Relaxed structures: PbTi2O5

Films of PbTi2O5 with (100) faces were cut to different thicknesses. Each has the bulk's composition, and bare surfaces. Indices refer to the conventional cell of the ordered crystal (Pmmn). The in-plane lattice was held at the bulk's, and all atoms relaxed.

The (100) surface of PbTi2O5 (Pmmn), 3.7 Å film, relaxed in HSE06:
16
Lattice="11.577 0 0 0 5.2951 0 0 0 14.854" pbc="T T F"
Pb 0 4.529 5.827
O 2.735 2.87 6.211
O 8.842 2.87 6.211
O 1.478 0.322 6.998
O 10.099 0.322 6.998
Ti 1.721 1.973 7.422
Ti 9.856 1.973 7.422
O 5.788 2.514 7.437
O 0 2.781 7.417
Ti 4.067 3.322 7.432
Ti 7.51 3.322 7.432
O 4.31 4.973 7.856
O 7.267 4.973 7.856
O 3.054 2.425 8.643
O 8.523 2.425 8.643
Pb 5.788 0.766 9.027

The (100) surface of PbTi2O5 (Pmmn), 3.7 Å film, relaxed in PBEsol:
16
Lattice="11.5655 0 0 0 5.1201 0 0 0 14.854" pbc="T T F"
Pb 0 4.283 6.017
O 2.588 2.7 6.214
O 8.978 2.7 6.214
O 5.783 2.504 7.206
O 1.487 0.177 7.276
O 10.078 0.177 7.276
Ti 4.041 3.263 7.264
Ti 7.525 3.263 7.264
Ti 1.742 1.857 7.59
Ti 9.823 1.857 7.59
O 0 2.616 7.648
O 4.295 4.943 7.578
O 7.27 4.943 7.578
O 3.195 2.42 8.64
O 8.37 2.42 8.64
Pb 5.783 0.837 8.837

The (100) surface of PbTi2O5 (Pmmn), 3.7 Å film, relaxed in r2SCAN:
16
Lattice="11.589 0 0 0 5.0822 0 0 0 14.854" pbc="T T F"
Pb 0 4.264 5.947
O 2.645 2.656 6.198
O 8.944 2.656 6.198
O 1.49 0.133 7.249
O 10.099 0.133 7.249
O 5.795 2.512 7.317
Ti 4.043 3.263 7.303
Ti 7.546 3.263 7.303
O 0 2.57 7.538
Ti 1.752 1.82 7.551
Ti 9.838 1.82 7.551
O 4.305 4.949 7.605
O 7.284 4.949 7.605
O 3.149 2.426 8.656
O 8.44 2.426 8.656
Pb 5.795 0.818 8.907

The (100) surface of PbTi2O5 (Pmmn), 5.6 Å film, relaxed in HSE06:
24
Lattice="11.577 0 0 0 5.2951 0 0 0 16.7081" pbc="T T F"
O 5.788 2.57 6.126
O 2.163 2.776 6.617
O 9.414 2.776 6.617
Ti 4.063 3.175 6.607
Ti 7.514 3.175 6.607
Pb 0 4.62 6.692
O 4.188 4.825 6.743
O 7.389 4.825 6.743
O 1.339 0.447 8.354
O 10.238 0.447 8.354
Pb 5.788 0.54 8.354
Ti 1.859 2.146 8.354
Ti 9.718 2.146 8.354
O 3.947 2.453 8.354
O 7.63 2.453 8.354
O 0 3.036 8.354
Pb 0 4.62 10.016
O 4.188 4.825 9.965
O 7.389 4.825 9.965
O 2.163 2.776 10.091
O 9.414 2.776 10.091
Ti 4.063 3.175 10.101
Ti 7.514 3.175 10.101
O 5.788 2.57 10.582

The (100) surface of PbTi2O5 (Pmmn), 5.6 Å film, relaxed in PBEsol:
24
Lattice="11.5655 0 0 0 5.1201 0 0 0 16.7081" pbc="T T F"
O 5.783 2.513 6.135
O 2.142 2.668 6.601
O 9.423 2.668 6.601
Ti 4.039 3.095 6.595
Ti 7.526 3.095 6.595
Pb 0 4.383 6.671
O 4.143 4.764 6.722
O 7.422 4.764 6.722
O 1.355 0.324 8.354
O 10.211 0.324 8.354
Pb 5.783 0.557 8.354
Ti 1.869 2.029 8.354
Ti 9.697 2.029 8.354
O 3.947 2.409 8.354
O 7.619 2.409 8.354
O 0 2.821 8.354
Pb 0 4.383 10.037
O 4.143 4.764 9.986
O 7.422 4.764 9.986
O 2.142 2.668 10.107
O 9.423 2.668 10.107
Ti 4.039 3.095 10.113
Ti 7.526 3.095 10.113
O 5.783 2.513 10.573

The (100) surface of PbTi2O5 (Pmmn), 5.6 Å film, relaxed in r2SCAN:
24
Lattice="11.589 0 0 0 5.0822 0 0 0 16.7081" pbc="T T F"
O 5.795 2.501 6.144
O 2.145 2.629 6.596
O 9.444 2.629 6.596
Ti 4.039 3.081 6.581
Ti 7.55 3.081 6.581
Pb 0 4.347 6.652
O 4.125 4.751 6.688
O 7.464 4.751 6.688
O 1.362 0.294 8.354
O 10.227 0.294 8.354
Pb 5.795 0.559 8.354
Ti 1.872 1.997 8.354
Ti 9.717 1.997 8.354
O 3.957 2.408 8.354
O 7.632 2.408 8.354
O 0 2.797 8.354
O 4.125 4.751 10.02
O 7.464 4.751 10.02
O 2.145 2.629 10.113
O 9.444 2.629 10.113
Ti 4.039 3.081 10.127
Ti 7.55 3.081 10.127
Pb 0 4.347 10.056
O 5.795 2.501 10.564

The (100) surface of PbTi2O5 (Pmmn), 7.4 Å film, relaxed in HSE06:
32
Lattice="11.577 0 0 0 5.2951 0 0 0 18.5621" pbc="T T F"
O 5.788 2.47 6.38
O 2.3 2.781 6.462
O 9.277 2.781 6.462
Pb 0 4.757 6.619
Ti 4.076 3.234 6.739
Ti 7.501 3.234 6.739
O 4.25 4.915 6.744
O 7.327 4.915 6.744
O 0 2.942 8.031
O 1.447 0.509 8.054
O 10.13 0.509 8.054
Pb 5.788 0.654 8.091
Ti 1.781 2.184 8.153
Ti 9.796 2.184 8.153
O 3.829 2.619 8.481
O 7.748 2.619 8.481
O 1.959 2.676 10.081
O 9.618 2.676 10.081
Ti 4.007 3.111 10.409
Ti 7.57 3.111 10.409
O 5.788 2.353 10.531
Pb 0 4.641 10.471
O 4.342 4.786 10.509
O 7.235 4.786 10.509
O 1.539 0.38 11.818
O 10.038 0.38 11.818
Ti 1.713 2.061 11.823
Ti 9.864 2.061 11.823
Pb 5.788 0.538 11.943
O 3.488 2.514 12.1
O 8.089 2.514 12.1
O 0 2.825 12.182

The (100) surface of PbTi2O5 (Pmmn), 7.4 Å film, relaxed in PBEsol:
32
Lattice="11.5655 0 0 0 5.1201 0 0 0 18.5621" pbc="T T F"
O 5.783 2.425 6.365
O 2.263 2.663 6.461
O 9.302 2.663 6.461
Pb 0 4.515 6.607
Ti 4.054 3.139 6.727
Ti 7.511 3.139 6.727
O 4.201 4.831 6.752
O 7.365 4.831 6.752
O 1.46 0.364 8.097
O 10.105 0.364 8.097
O 0 2.76 8.069
Pb 5.783 0.653 8.17
Ti 1.799 2.058 8.166
Ti 9.766 2.058 8.166
O 3.828 2.525 8.479
O 7.738 2.525 8.479
O 1.955 2.595 10.083
O 9.61 2.595 10.083
Ti 3.984 3.062 10.396
Ti 7.582 3.062 10.396
Pb 0 4.467 10.392
O 5.783 2.36 10.493
O 4.323 4.756 10.466
O 7.243 4.756 10.466
O 1.582 0.289 11.81
O 9.983 0.289 11.81
Ti 1.728 1.981 11.836
Ti 9.837 1.981 11.836
Pb 5.783 0.605 11.955
O 3.52 2.457 12.101
O 8.046 2.457 12.101
O 0 2.695 12.197

The (100) surface of PbTi2O5 (Pmmn), 7.4 Å film, relaxed in r2SCAN:
32
Lattice="11.589 0 0 0 5.0822 0 0 0 18.5621" pbc="T T F"
O 5.795 2.417 6.366
O 2.262 2.642 6.447
O 9.327 2.642 6.447
Pb 0 4.492 6.578
Ti 4.051 3.131 6.696
Ti 7.538 3.131 6.696
O 4.2 4.823 6.691
O 7.389 4.823 6.691
O 1.477 0.348 8.085
O 10.112 0.348 8.085
Pb 5.795 0.648 8.133
O 0 2.744 8.054
Ti 1.803 2.04 8.164
Ti 9.786 2.04 8.164
O 3.835 2.537 8.464
O 7.755 2.537 8.464
O 1.96 2.545 10.098
O 9.629 2.545 10.098
Ti 3.991 3.042 10.398
Ti 7.598 3.042 10.398
Pb 0 4.434 10.429
O 5.795 2.338 10.508
O 4.318 4.735 10.477
O 7.271 4.735 10.477
O 1.595 0.259 11.872
O 9.994 0.259 11.872
Ti 1.743 1.951 11.867
Ti 9.846 1.951 11.867
Pb 5.795 0.591 11.984
O 3.533 2.44 12.115
O 8.056 2.44 12.115
O 0 2.665 12.196

The (100) surface of PbTi2O5 (Pmmn), 9.3 Å film, relaxed in HSE06:
40
Lattice="11.577 0 0 0 5.2951 0 0 0 20.4161" pbc="T T F"
O 5.788 2.471 6.328
O 2.181 2.761 6.535
O 9.396 2.761 6.535
Ti 4.04 3.15 6.679
Ti 7.537 3.15 6.679
Pb 0 4.697 6.657
O 4.205 4.808 6.781
O 7.372 4.808 6.781
O 1.386 0.489 8.191
O 10.191 0.489 8.191
O 0 3.022 8.229
Pb 5.788 0.569 8.264
Ti 1.782 2.169 8.264
Ti 9.795 2.169 8.264
O 3.769 2.472 8.414
O 7.808 2.472 8.414
O 5.788 2.515 10.208
O 1.978 2.736 10.208
O 9.599 2.736 10.208
Ti 4.027 3.159 10.208
Ti 7.55 3.159 10.208
Pb 0 4.632 10.208
O 4.234 4.83 10.208
O 7.343 4.83 10.208
O 3.769 2.472 12.002
O 7.808 2.472 12.002
O 1.386 0.489 12.225
O 10.191 0.489 12.225
Pb 5.788 0.569 12.152
Ti 1.782 2.169 12.152
Ti 9.795 2.169 12.152
O 0 3.022 12.187
O 4.205 4.808 13.635
O 7.372 4.808 13.635
Ti 4.04 3.15 13.737
Ti 7.537 3.15 13.737
Pb 0 4.697 13.759
O 2.181 2.761 13.881
O 9.396 2.761 13.881
O 5.788 2.471 14.089

The (100) surface of PbTi2O5 (Pmmn), 9.3 Å film, relaxed in PBEsol:
40
Lattice="11.5655 0 0 0 5.1201 0 0 0 20.4161" pbc="T T F"
O 5.783 2.424 6.323
O 2.151 2.657 6.53
O 9.415 2.657 6.53
Pb 0 4.446 6.64
Ti 4.017 3.072 6.66
Ti 7.549 3.072 6.66
O 4.16 4.746 6.747
O 7.405 4.746 6.747
O 1.411 0.356 8.209
O 10.154 0.356 8.209
Pb 5.783 0.595 8.272
Ti 1.798 2.051 8.274
Ti 9.767 2.051 8.274
O 0 2.825 8.256
O 3.784 2.416 8.407
O 7.782 2.416 8.407
O 5.783 2.485 10.208
O 1.987 2.622 10.208
O 9.578 2.622 10.208
Ti 4.006 3.102 10.208
Ti 7.56 3.102 10.208
Pb 0 4.472 10.208
O 4.196 4.792 10.208
O 7.37 4.792 10.208
O 3.784 2.416 12.01
O 7.782 2.416 12.01
Pb 5.783 0.595 12.144
Ti 1.798 2.051 12.142
Ti 9.767 2.051 12.142
O 1.411 0.356 12.207
O 10.154 0.356 12.207
O 0 2.825 12.16
O 4.16 4.746 13.669
O 7.405 4.746 13.669
Ti 4.017 3.072 13.756
Ti 7.549 3.072 13.756
Pb 0 4.446 13.776
O 2.151 2.657 13.886
O 9.415 2.657 13.886
O 5.783 2.424 14.093

The (100) surface of PbTi2O5 (Pmmn), 9.3 Å film, relaxed in r2SCAN:
40
Lattice="11.589 0 0 0 5.0822 0 0 0 20.4161" pbc="T T F"
O 5.795 2.407 6.328
O 2.154 2.623 6.502
O 9.435 2.623 6.502
Ti 4.015 3.059 6.628
Ti 7.574 3.059 6.628
Pb 0 4.415 6.594
O 4.153 4.735 6.687
O 7.436 4.735 6.687
O 1.423 0.327 8.182
O 10.166 0.327 8.182
Pb 5.795 0.596 8.236
O 0 2.798 8.223
Ti 1.802 2.021 8.256
Ti 9.787 2.021 8.256
O 3.785 2.419 8.389
O 7.804 2.419 8.389
O 5.795 2.494 10.208
O 1.979 2.574 10.208
O 9.61 2.574 10.208
Ti 4.003 3.085 10.208
Ti 7.586 3.085 10.208
Pb 0 4.42 10.208
O 4.153 4.773 10.208
O 7.436 4.773 10.208
O 3.785 2.419 12.027
O 7.804 2.419 12.027
O 1.423 0.327 12.234
O 10.166 0.327 12.234
Pb 5.795 0.596 12.18
Ti 1.802 2.021 12.16
Ti 9.787 2.021 12.16
O 0 2.798 12.193
O 4.153 4.735 13.729
O 7.436 4.735 13.729
Ti 4.015 3.059 13.788
Ti 7.574 3.059 13.788
Pb 0 4.415 13.822
O 2.154 2.623 13.914
O 9.435 2.623 13.914
O 5.795 2.407 14.088
